Relaxed structures: amorphous As49Ge20S31

A learned potential made each cell by melting and quenching, and DFT then relaxed it at 0 K.

A cell of the glass, with its volume free (As48Ge20S30), relaxed in r2SCAN+rVV10:
98
Lattice="13.5142 0 0 0 13.5142 0 0 0 13.5142" pbc="T T T"
S 1.4 9.799 0.086
S 7.273 3.339 0.162
As 0.285 3.616 0.39
S 10.757 6.544 0.438
As 12.792 10.766 0.358
As 12.571 1.47 0.703
As 3.396 6.618 0.721
S 8.816 0.209 0.809
As 8.359 10.33 0.784
S 5.035 0.824 1.214
As 3.648 4.215 1.421
As 6.948 6.635 1.373
As 1.012 6.77 1.543
As 5.991 10.446 1.478
As 0.28 13.218 1.881
Ge 7.025 0.404 2.177
Ge 8.434 3.394 2.154
Ge 10.846 2.522 2.27
As 12.319 9.208 2.32
As 3.767 12.83 2.382
As 1.333 4.423 2.46
As 7.466 8.746 2.48
Ge 10.652 6.396 2.809
S 11.927 4.376 3.027
S 2.835 9.839 2.962
As 10.556 10.94 2.961
As 8.244 5.553 3.194
As 1.996 0.921 3.297
As 6.836 11.843 3.418
S 7.348 2.068 3.608
Ge 12.069 12.765 3.593
S 10.642 0.913 3.936
Ge 0.708 9.829 3.853
S 4.647 6.922 4.137
S 4.932 12.607 4.338
Ge 3.361 8.665 4.781
Ge 0.204 11.896 5.173
S 1.223 8.164 5.283
Ge 9.963 10.272 5.311
S 1.794 13.494 5.339
As 10.116 3.459 5.377
S 5.059 3.717 5.691
S 11.672 8.853 5.696
S 8.253 8.847 5.751
As 12.44 2.746 5.893
Ge 4.826 5.874 6.117
As 10.534 5.737 6.198
As 4.226 10.036 6.647
As 12.859 5.047 6.873
Ge 6.764 10.046 6.931
As 9.797 12.062 7.048
S 7.529 12.175 6.975
S 2.862 6.423 7.149
As 9.327 2.049 7.287
S 6.619 6.498 7.272
S 13.208 11.624 7.338
S 2.146 2.851 7.551
Ge 4.358 3.031 7.725
Ge 12.097 9.611 7.738
As 11.679 1.907 8.159
S 5.639 1.306 8.334
As 3.467 8.305 8.339
Ge 9.938 5.116 8.457
As 2.828 12.738 8.535
S 8.346 3.543 8.588
S 13.011 7.862 8.842
As 10.104 10.415 8.913
Ge 2.107 4.706 9.009
Ge 5.728 7.585 9.03
As 12.142 4.167 9.138
S 6.789 9.556 9.117
S 4.407 4.429 9.447
As 9.215 7.115 9.604
As 1.56 10.928 9.742
As 4.812 12.213 9.963
As 1.984 0.874 10.245
As 11.833 11.506 10.432
As 5.823 1.997 10.54
Ge 11.576 6.943 10.505
As 3.622 10.226 10.946
S 7.424 0.49 11.109
As 8.138 5.575 11.23
As 5.867 6.575 11.282
As 4.066 0.515 11.54
As 0.72 8.655 11.632
As 0.997 12.516 11.595
Ge 11.891 0.995 11.656
As 11.871 9.425 11.88
S 10.569 12.578 11.944
S 10.307 2.687 11.998
As 2.571 5.759 12.032
As 8.286 9.132 12.174
S 6.103 8.599 12.321
Ge 8.449 1.709 12.695
As 0.248 6.374 12.673
As 2.548 3.357 12.845
As 2.905 11.524 12.922
Ge 8.71 6.927 13.211

A cell of the glass, with its volume free (As50Ge20S32), relaxed in r2SCAN+rVV10:
102
Lattice="13.8203 0 0 0 13.8203 0 0 0 13.8203" pbc="T T T"
S 10.231 0.686 0.014
Ge 12.208 13.454 0.016
As 10.439 10.011 0.208
S 1.821 4.54 0.948
Ge 5.718 10.523 0.943
As 0.097 1.13 1.024
As 0.873 10.531 0.96
As 11.178 7.842 1.151
As 12.307 11.297 1.274
S 3.618 1.251 1.36
Ge 5.807 1.757 1.418
S 5.558 3.984 1.513
Ge 10.57 1.612 2.029
S 12.534 2.648 1.983
Ge 3.425 3.407 1.963
S 7.465 11.172 2.169
S 9.177 3.305 2.488
As 4.331 9.508 2.711
Ge 1.751 11.883 2.854
As 5.124 6.946 3.034
As 4.102 12.378 2.97
S 6.743 0.737 3.17
As 7.437 7.762 3.155
As 0.416 0.103 3.263
As 13.253 5.811 3.399
As 0.073 8.19 3.366
S 10.335 13.683 3.431
Ge 12.254 12.525 3.499
S 10.108 9.259 3.819
As 6.51 9.979 3.875
S 2.67 3.55 4.029
Ge 7.911 2.427 4.16
S 1.386 10.72 4.757
S 6.481 3.968 4.896
As 11.24 5.671 4.851
As 1.202 6.609 4.895
Ge 12.13 9 4.857
As 9.624 10.97 5.242
As 4.004 13.134 5.216
Ge 3.53 1.826 5.268
S 5.051 7.166 5.352
As 7.337 7.07 5.554
As 12.084 11.348 5.645
As 1.61 12.733 5.871
As 9.263 1.469 5.957
As 12.091 3.656 5.996
Ge 5.497 2.717 6.541
S 1.654 1.786 6.582
As 11.651 7.339 6.582
As 0.139 6.829 7.109
As 7.167 9.117 7.101
As 9.841 3.479 7.238
S 7.154 12.706 7.327
Ge 7.283 1.151 7.402
As 0.013 4.468 7.457
As 9.563 9.84 7.461
As 2.869 8.773 7.58
Ge 2.134 11.728 8.054
S 5.376 4.276 8.191
S 0.906 9.849 8.24
S 10.837 13.612 8.215
Ge 9.107 12.115 8.325
S 7.143 7.329 8.511
As 4.304 10.69 8.482
Ge 2.445 2.213 8.604
S 4.176 0.749 8.916
Ge 10.002 1.772 9.05
As 3.341 4.428 9.164
As 7.655 1.708 9.785
As 9.927 6.177 9.936
As 3.117 7.724 9.852
S 12.133 6.294 9.985
As 1.399 13.138 9.987
As 0.625 1.721 10.139
Ge 5.61 7.659 10.119
S 8.845 11.916 10.546
As 6.996 13.178 10.584
S 11.216 2.732 10.694
As 3.466 10.018 10.784
As 3.588 13.751 10.951
As 5.923 9.906 11.09
As 9.532 4.098 11.376
As 4.022 3.561 11.474
S 0.748 4.846 11.463
S 6.244 6.034 11.536
As 9.346 7.921 11.624
As 0.288 11.611 11.587
S 12.317 13.028 11.659
As 11.453 9.265 11.836
As 2.289 1.803 11.998
Ge 12.662 5.874 12.121
Ge 2.579 5.15 12.725
S 3.23 7.276 12.995
As 7.18 13.125 13.105
S 6.718 1.508 13.225
S 6.409 9.019 13.164
As 10.845 4.691 13.32
As 12.992 7.981 13.288
S 1.481 12.29 13.394
S 5.081 12.249 13.451
Ge 5.473 6.797 13.632
As 9.406 6.632 13.749

A cell of the glass, with its volume free (As48Ge20S30), relaxed in r2SCAN+rVV10:
98
Lattice="13.5885 0 0 0 13.5885 0 0 0 13.5885" pbc="T T T"
As 3.397 7.912 0.436
S 12.319 1.682 0.551
S 8.587 11.478 0.556
As 6.204 0.83 0.7
As 11.842 5.177 0.695
As 9.727 6.557 0.748
As 5.795 4.9 0.833
As 8.071 3.885 1.059
S 3.988 0.703 1.243
S 10.551 8.565 1.442
As 7.086 8.815 1.404
As 13.301 6.996 1.56
As 0.716 1.841 1.675
As 11.683 13.392 1.659
As 1.524 11.97 1.769
Ge 7.115 12.491 1.944
As 1.486 5.299 2.028
As 5.339 10.83 2.433
As 6.363 6.713 2.467
As 6.993 2.252 2.576
As 4.828 3.472 2.681
As 8.61 5.63 2.803
As 3.431 8.702 2.805
As 11.602 4.356 3.013
As 1.174 9.792 2.984
As 3.49 12.883 2.964
As 10.13 1.127 3.136
As 0.106 13.519 3.167
As 0.316 3.594 3.426
As 10.396 8.047 3.608
As 12.397 6.572 3.831
As 8.735 12.732 3.796
As 2.372 6.659 3.872
S 11.502 10.013 4.105
S 5.694 4.456 4.751
As 5.735 10.66 4.869
S 11.48 1.142 4.974
As 5.531 8.184 5.038
S 5.288 0.603 5.108
As 8.136 10.028 5.069
As 1.92 10.27 5.343
Ge 7.523 0.374 5.519
Ge 3.693 5.403 5.526
S 8.168 2.487 5.81
S 2.766 3.325 5.806
Ge 1.528 7.85 5.993
Ge 4.859 2.598 6.058
As 7.784 7.76 6.1
S 10.331 4.726 6.193
Ge 12.083 9.723 6.232
Ge 10.352 2.482 6.327
S 0.176 11.222 6.376
As 12.846 7.458 6.889
Ge 8.547 11 7.232
As 4.682 8.842 7.26
S 8.28 13.194 7.495
As 3.243 6.871 7.554
S 10.564 10.207 7.879
Ge 8.906 4.836 7.959
As 6.381 4.899 8.141
S 11.146 1.895 8.339
As 5.848 2.442 8.262
As 6.726 7.899 8.353
S 2.084 1.221 8.56
S 4.245 12.196 8.719
S 1.481 4.955 8.807
S 9.78 6.728 8.772
S 13.363 8.415 8.884
As 7.322 10.151 9.27
Ge 9.608 3.059 9.497
Ge 3.737 2.248 9.67
Ge 0.383 11.44 9.865
Ge 2.531 13.094 10.025
S 3.607 8.907 10.064
Ge 13.315 4.155 10.208
Ge 4.929 10.738 10.228
As 10.651 12.482 10.22
As 7.926 1.468 10.285
Ge 2.789 4.327 10.491
Ge 13.001 6.804 10.516
Ge 6.4 4.949 10.605
Ge 9.7 6.214 10.938
As 9.146 10.506 10.988
S 4.398 5.77 11.172
Ge 1.715 9.644 11.16
S 10.358 4.097 11.343
S 3.922 0.805 11.364
S 6.759 2.95 11.629
S 12.373 11.908 11.555
S 7.594 6.555 11.655
S 11.154 7.632 11.776
As 9.576 0.464 11.923
S 0.961 7.664 11.947
S 1.244 4.05 12.047
As 7.854 12.282 12.183
As 4.955 11.137 12.705
As 5.603 8.688 13.094
As 2.762 10.197 13.333

A cell of the glass, with its volume free (As50Ge20S32), relaxed in r2SCAN+rVV10:
102
Lattice="13.779 0 0 0 13.779 0 0 0 13.779" pbc="T T T"
As 0.191 8.859 0.154
As 8.287 8.714 0.333
As 4.661 10.103 0.276
As 2.147 13.589 0.32
S 13.761 12.953 0.454
S 10.948 1.263 0.727
Ge 8.326 3.359 0.65
S 4.674 4.792 1.038
As 10.784 3.475 1.232
As 6.034 8.294 1.306
As 10.82 6.817 1.697
Ge 12.683 0.532 1.909
Ge 7.39 11.986 1.866
S 5.566 13.248 1.874
S 10.918 10.479 2.211
Ge 2.096 0.659 2.62
As 9.471 8.739 2.551
As 0.649 8.77 2.605
S 0.303 2.076 2.667
As 1.552 5.17 2.651
S 7.244 2.856 2.756
Ge 5.934 4.772 2.848
As 2.674 7.361 2.9
S 3.827 2.048 2.987
S 8.739 13.413 2.987
S 7.693 6.096 3.153
Ge 12.637 7.209 3.3
S 6.836 10.391 3.324
S 10.67 3.542 3.499
Ge 10.348 12.086 3.694
S 12.149 13.385 3.881
As 3.45 11.161 3.994
Ge 8.647 4.208 4.115
S 13.578 5.327 4.081
Ge 5.645 12.379 4.145
Ge 2.901 3.707 4.216
As 1.696 12.824 4.412
S 4.826 4.834 4.769
S 11.809 8.257 5.133
Ge 2.645 7.651 5.384
S 5.047 0.87 5.949
As 1.168 9.56 5.908
S 10.224 11.689 5.924
Ge 2.767 0.538 6.015
As 4.954 8.48 5.973
As 8.194 6.914 6.218
As 1.828 2.822 6.298
As 8.492 10.271 6.305
As 3.51 10.498 6.378
As 8.686 4.515 6.668
Ge 10.582 7.125 6.657
S 10.925 4.871 6.788
As 1.559 5.929 6.799
As 6.196 11.388 6.8
As 12.251 1.7 7.344
As 6.147 0.005 7.719
As 0.422 7.984 7.665
As 3.843 3.301 7.756
S 2.273 13.048 7.832
As 12.727 13.107 8.093
As 9.877 1.481 8.177
As 3.424 5.664 8.383
Ge 7.674 7.757 8.499
As 5.22 8.322 8.489
As 11.151 8.659 8.55
As 8.956 9.852 8.71
S 13.198 3.086 8.856
S 5.78 10.523 8.864
As 10.344 12.906 8.889
Ge 4.036 13.669 9.07
As 2.089 8.592 9.37
As 3.021 2.024 9.764
S 6.511 3.12 9.99
As 0.666 10.434 10.046
As 1.891 4.982 10.177
Ge 0.51 1.79 10.324
S 8.358 6.627 10.345
As 10.248 2.215 10.508
As 13.287 13.351 10.47
Ge 10.431 7.486 10.617
S 7.409 13.364 10.642
As 0.837 7.103 10.898
S 3.881 12.503 10.944
Ge 7.867 1.832 11.019
As 10.937 13.697 11.217
S 5.06 6.132 11.525
As 4.19 2.45 11.843
S 11.516 5.923 11.847
As 3.363 4.78 12.119
As 3.421 9.178 12.086
S 10.853 9.173 12.097
As 1.605 10.858 12.096
As 5.767 13.069 12.167
S 0.342 2.769 12.345
As 6.351 10.683 12.327
As 1.997 7.42 13.06
S 7.655 1.565 13.342
S 8.049 5.321 13.449
Ge 11.876 7.603 13.373
As 2.207 2.275 13.488
Ge 5.953 6.267 13.599
As 8.391 11.117 13.606

A cell of the glass, with its volume free (As48Ge20S30), relaxed in r2SCAN+rVV10:
98
Lattice="13.5619 0 0 0 13.5619 0 0 0 13.5619" pbc="T T T"
Ge 12.649 9.14 0.007
S 0.474 2.64 0.314
S 10.589 2.29 0.406
Ge 7.403 0.71 0.644
As 2.632 5.383 0.757
As 6.451 5.505 0.856
S 8.861 10.8 1.048
Ge 1.216 10.098 1.148
Ge 7.413 9.088 1.204
Ge 12.62 1.034 1.313
As 10.433 4.415 1.291
As 0.839 6.83 1.765
As 8.294 6.83 1.856
As 4.51 6.492 1.998
As 5.829 12.893 1.963
As 9.349 1.27 2.059
S 11.625 8.607 2.13
S 1.122 12.136 2.264
As 4.667 1.504 2.438
As 8.485 3.511 2.681
As 2.219 3.802 2.656
S 5.875 9.696 2.714
Ge 10.256 10.232 2.718
As 2.054 8.638 2.98
Ge 12.136 4.224 3.142
S 12.51 2.029 3.439
S 11.252 12.073 3.466
As 4.325 4.746 3.741
As 0.659 5.38 3.747
S 7.402 6.644 3.936
Ge 13.367 11.44 3.94
As 7.221 13.127 4.045
As 3.029 0.713 4.171
As 6.355 1.925 4.225
Ge 7.122 8.815 4.32
As 3.695 11.889 4.401
As 0.175 9.053 4.577
S 9.118 9.776 4.621
S 10.964 5.102 4.923
Ge 9.438 3.484 4.968
As 3.652 6.596 5.121
As 10.139 1.193 5.545
S 0.195 12.744 5.736
As 5.605 12.506 5.883
As 4.673 1.259 5.997
S 5.779 9.177 6.051
Ge 2.111 11.653 6.282
S 1.419 9.521 6.441
As 13.086 3.392 6.659
As 7.683 3.755 6.698
As 2.804 5.365 6.962
As 8.163 1.318 7.142
As 1.688 2.33 7.326
S 8.695 7.544 7.308
As 11.645 1.506 7.498
As 10.526 10.847 7.457
As 10.77 8.333 7.644
Ge 7.264 9.201 7.69
S 13.008 5.361 7.792
S 8.322 11.186 7.968
As 4.648 3.911 8.107
As 3.511 7.469 8.054
As 3.169 12.703 8.343
As 9.288 4.425 8.513
As 1.112 0.415 8.917
As 5.503 6.042 8.9
As 9.734 2.032 8.982
As 2.45 3.528 9.301
As 13.435 8.491 9.471
S 6.138 9.158 9.56
As 13.491 10.986 9.688
S 6.299 1.125 9.8
Ge 0.452 5.027 9.772
S 3.045 10.872 9.807
As 11 10.935 9.904
As 11.032 8.454 10.137
As 7.473 4.523 10.162
As 3.118 7.73 10.515
Ge 7.817 10.452 10.562
S 12.485 3.696 10.739
As 2.312 1.544 10.795
Ge 6.543 12.712 10.93
As 4.482 5.755 11.109
As 0.874 7.025 11.223
Ge 7.672 2.138 11.339
S 12.138 0.474 11.378
S 8.318 6.219 11.357
Ge 0.115 2.092 11.761
Ge 13.203 12.104 11.867
Ge 3.189 11.492 11.982
S 8.381 13.464 12.263
Ge 6.354 6.777 12.375
S 4.848 12.895 12.44
S 6.471 9.046 12.737
S 1.576 12.867 12.72
S 6.399 2.452 13.225
S 11.725 11.275 13.269
S 3.155 9.827 13.466

A cell of the glass, with its volume free (As50Ge20S32), relaxed in r2SCAN+rVV10:
102
Lattice="13.7081 0 0 0 13.7081 0 0 0 13.7081" pbc="T T T"
Ge 5.329 10.312 0.003
S 10.439 11.674 0.011
As 1.214 6.608 0.232
As 4.184 12.472 0.355
S 0.182 13.013 0.565
Ge 9.211 6.386 0.764
S 7.353 9.842 0.785
As 5.746 0.575 0.937
As 3.232 9.349 0.893
S 13.451 9.597 0.887
As 7.92 13.098 0.996
S 0.167 2.916 1.165
S 10.243 4.485 1.333
S 10.468 8.086 1.449
Ge 11.828 12.737 1.39
As 8.994 1.503 1.596
S 11.198 1.17 1.824
As 2.17 2.031 1.83
Ge 1.001 4.862 1.875
S 7.288 6.454 1.876
S 3.104 4.091 2.229
As 3.181 11.365 2.386
As 3.82 7.625 2.51
Ge 7.342 8.612 2.705
As 6.061 3.35 3.097
As 5.102 1.024 3.266
S 11.721 11.585 3.317
As 8.168 12.217 3.364
As 13.463 6.114 3.544
S 5.07 11.036 3.563
Ge 8.211 2.457 3.95
Ge 1.737 7.582 3.956
As 5.242 8.843 4.117
Ge 1.449 1.83 4.19
As 10.386 13.016 4.425
S 1.259 13.317 4.394
S 0.793 9.572 4.459
As 7.059 0.315 4.558
As 12.86 2.582 4.737
As 9.2 8.892 4.77
As 10.136 5.502 4.932
As 5.117 4.406 5.153
As 9.789 3.208 5.543
Ge 3.335 2.739 5.618
As 0.064 4.734 5.568
As 8.185 6.908 5.796
S 2.551 7.142 6.036
As 8.095 10.689 6.05
As 11.282 9.41 6.159
As 13.658 12.972 6.215
Ge 1.79 9.212 6.449
As 10.317 11.668 6.576
S 4.069 0.829 6.654
S 6.618 3.63 6.705
As 11.804 5.754 6.723
S 3.26 10.799 6.707
Ge 6.287 12.739 6.703
As 13.555 1.639 6.984
S 2.823 3.784 7.588
S 8.012 0.121 7.771
Ge 1.913 12.373 7.763
As 11.27 1.811 7.907
As 7.239 9.609 8.137
As 8.513 7.455 8.167
S 0.448 9.044 8.258
As 10.634 8.724 8.428
Ge 3.408 1.867 8.558
As 11.354 4.209 8.641
Ge 6.038 3.94 8.85
As 0.029 4.64 9.129
S 4.932 5.862 9.217
As 0.346 11.042 9.256
As 1.45 0.697 9.464
As 4.518 12.539 9.584
S 8.11 4.067 9.726
As 9.021 10.288 9.725
Ge 8.369 12.698 9.688
As 4.233 10.1 9.838
S 5.142 2.173 9.932
As 11.715 0.524 10.041
Ge 0.524 2.747 10.6
As 13.428 6.653 10.553
S 1.971 6.926 10.604
S 9.591 0.495 10.876
As 5.651 6.674 11.179
As 1.989 10.883 11.179
As 6.406 12.579 11.236
As 2.786 13.275 11.283
As 6.16 10.094 11.366
Ge 7.565 5.161 11.588
S 11.447 9.129 11.612
S 12.381 1.985 11.67
As 11.621 11.35 11.811
S 2.263 3.279 11.928
Ge 2.466 5.476 12.247
S 9.217 6.542 12.212
S 4.587 5.613 12.905
As 12.816 5.944 12.907
Ge 0.117 11.161 12.961
S 7.204 3.716 13.277
As 9.376 3.091 13.411
Ge 12.047 8.205 13.556
